Relaxed surfaces of Ni7H8 (Fm-3m)

Miller indices refer to the conventional cell with roughly a = 7.3 Å. A slab's termination, or an adsorbate's site, needn't be the most stable one. Unless it was free, the lattice is the bulk crystal's, which may come from another functional.

A (100) slab (16 H and 14 Ni atoms), relaxed in RPBE with the first 15 atoms held:
30
Lattice="5.2389 0 0 0 5.2389 0 0 0 19.5717" pbc="T T F"
H 0 0 5.538
H 2.619 0 5.621
H 0 2.619 5.621
H 2.619 2.619 5.696
Ni 1.283 1.283 5.86
Ni 3.956 1.283 5.86
Ni 1.283 3.956 5.86
Ni 3.956 3.956 5.86
Ni 2.619 0 7.627
H 1.334 1.334 7.627
H 3.904 1.334 7.627
Ni 0 2.619 7.627
Ni 2.619 2.619 7.627
H 1.334 3.904 7.627
H 3.904 3.904 7.627
H 2.619 0 9.442
H 0 2.619 9.442
H 2.619 2.619 9.435
H 0 0 9.467
Ni 1.317 1.317 9.477
Ni 3.922 1.317 9.477
Ni 1.317 3.922 9.477
Ni 3.922 3.922 9.477
Ni 0 0 11.236
Ni 2.619 0 11.255
Ni 0 2.619 11.255
H 1.203 1.203 11.4
H 4.036 1.203 11.4
H 1.203 4.036 11.4
H 4.036 4.036 11.4

A (100) slab (16 H and 14 Ni atoms), relaxed in RPBE with the first 15 atoms held:
30
Lattice="5.2389 0 0 0 5.2389 0 0 0 19.5717" pbc="T T F"
H 1.204 1.204 5.658
H 4.035 1.204 5.658
H 1.204 4.035 5.658
H 4.035 4.035 5.658
Ni 0 0 5.808
Ni 2.619 0 5.805
Ni 0 2.619 5.805
H 0 0 7.557
H 2.619 0 7.592
Ni 1.31 1.31 7.592
Ni 3.929 1.31 7.592
H 0 2.619 7.592
H 2.619 2.619 7.627
Ni 1.31 3.929 7.592
Ni 3.929 3.929 7.592
Ni 2.619 0 9.427
H 1.322 1.322 9.425
H 3.917 1.322 9.425
Ni 0 2.619 9.427
Ni 2.619 2.619 9.437
H 1.322 3.917 9.425
H 3.917 3.917 9.425
Ni 1.282 1.282 11.195
Ni 3.957 1.282 11.195
Ni 1.282 3.957 11.195
Ni 3.957 3.957 11.195
H 2.619 0 11.438
H 0 2.619 11.438
H 2.619 2.619 11.35
H 0 0 11.52

A (100) slab with H added as an adsorbate (17 H and 14 Ni atoms), relaxed in RPBE with the first 15 atoms held:
31
Lattice="5.2389 0 0 0 5.2389 0 0 0 19.5717" pbc="T T F"
H 1.204 1.204 5.658
H 4.035 1.204 5.658
H 1.204 4.035 5.658
H 4.035 4.035 5.658
Ni 0 0 5.808
Ni 2.619 0 5.805
Ni 0 2.619 5.805
H 0 0 7.557
H 2.619 0 7.592
Ni 1.31 1.31 7.592
Ni 3.929 1.31 7.592
H 0 2.619 7.592
H 2.619 2.619 7.627
Ni 1.31 3.929 7.592
Ni 3.929 3.929 7.592
Ni 2.609 0 9.426
H 1.329 1.339 9.414
H 3.913 1.341 9.406
Ni 0.024 2.619 9.433
Ni 2.59 2.619 9.441
H 1.329 3.9 9.414
H 3.913 3.898 9.406
H 2.851 0 11.214
Ni 3.965 1.314 11.179
Ni 3.965 3.925 11.179
H 5.077 0 11.327
Ni 1.28 1.257 11.292
Ni 1.28 3.982 11.292
H 2.65 2.619 11.395
H 5.226 2.619 11.495
H 1.376 0 12.352

A (100) slab with H added as an adsorbate (17 H and 14 Ni atoms), relaxed in RPBE with the first 15 atoms held:
31
Lattice="5.2389 0 0 0 5.2389 0 0 0 19.5717" pbc="T T F"
H 0 0 5.538
H 2.619 0 5.621
H 0 2.619 5.621
H 2.619 2.619 5.696
Ni 1.283 1.283 5.86
Ni 3.956 1.283 5.86
Ni 1.283 3.956 5.86
Ni 3.956 3.956 5.86
Ni 2.619 0 7.627
H 1.334 1.334 7.627
H 3.904 1.334 7.627
Ni 0 2.619 7.627
Ni 2.619 2.619 7.627
H 1.334 3.904 7.627
H 3.904 3.904 7.627
H 2.62 0.031 9.42
H 2.62 2.607 9.431
H 5.238 0.009 9.488
Ni 1.287 1.309 9.481
Ni 3.953 1.307 9.476
H 0 2.594 9.47
Ni 1.317 3.916 9.47
Ni 3.921 3.915 9.469
Ni 2.623 0.064 11.23
H 1.393 4.077 11.189
H 3.85 4.069 11.188
Ni 5.233 2.572 11.339
Ni 0.002 5.122 11.359
H 1.189 1.164 11.485
H 4.052 1.16 11.504
H 0.003 3.832 12.423

A (100) slab with H added as an adsorbate (17 H and 14 Ni atoms), relaxed in RPBE with the first 15 atoms held:
31
Lattice="5.2389 0 0 0 5.2389 0 0 0 19.5717" pbc="T T F"
H 0 0 5.538
H 2.619 0 5.621
H 0 2.619 5.621
H 2.619 2.619 5.696
Ni 1.283 1.283 5.86
Ni 3.956 1.283 5.86
Ni 1.283 3.956 5.86
Ni 3.956 3.956 5.86
Ni 2.619 0 7.627
H 1.334 1.334 7.627
H 3.904 1.334 7.627
Ni 0 2.619 7.627
Ni 2.619 2.619 7.627
H 1.334 3.904 7.627
H 3.904 3.904 7.627
H 2.619 0 9.449
H 0 2.619 9.449
H 2.619 2.619 9.424
H 0 0 9.47
Ni 1.311 1.311 9.477
Ni 3.927 1.311 9.477
Ni 1.311 3.927 9.477
Ni 3.927 3.927 9.477
Ni 2.619 0 11.25
H 1.227 1.227 11.311
H 4.012 1.227 11.311
Ni 0 2.619 11.25
H 1.227 4.012 11.311
H 4.012 4.012 11.311
Ni 0 0 11.362
H 0 0 12.837
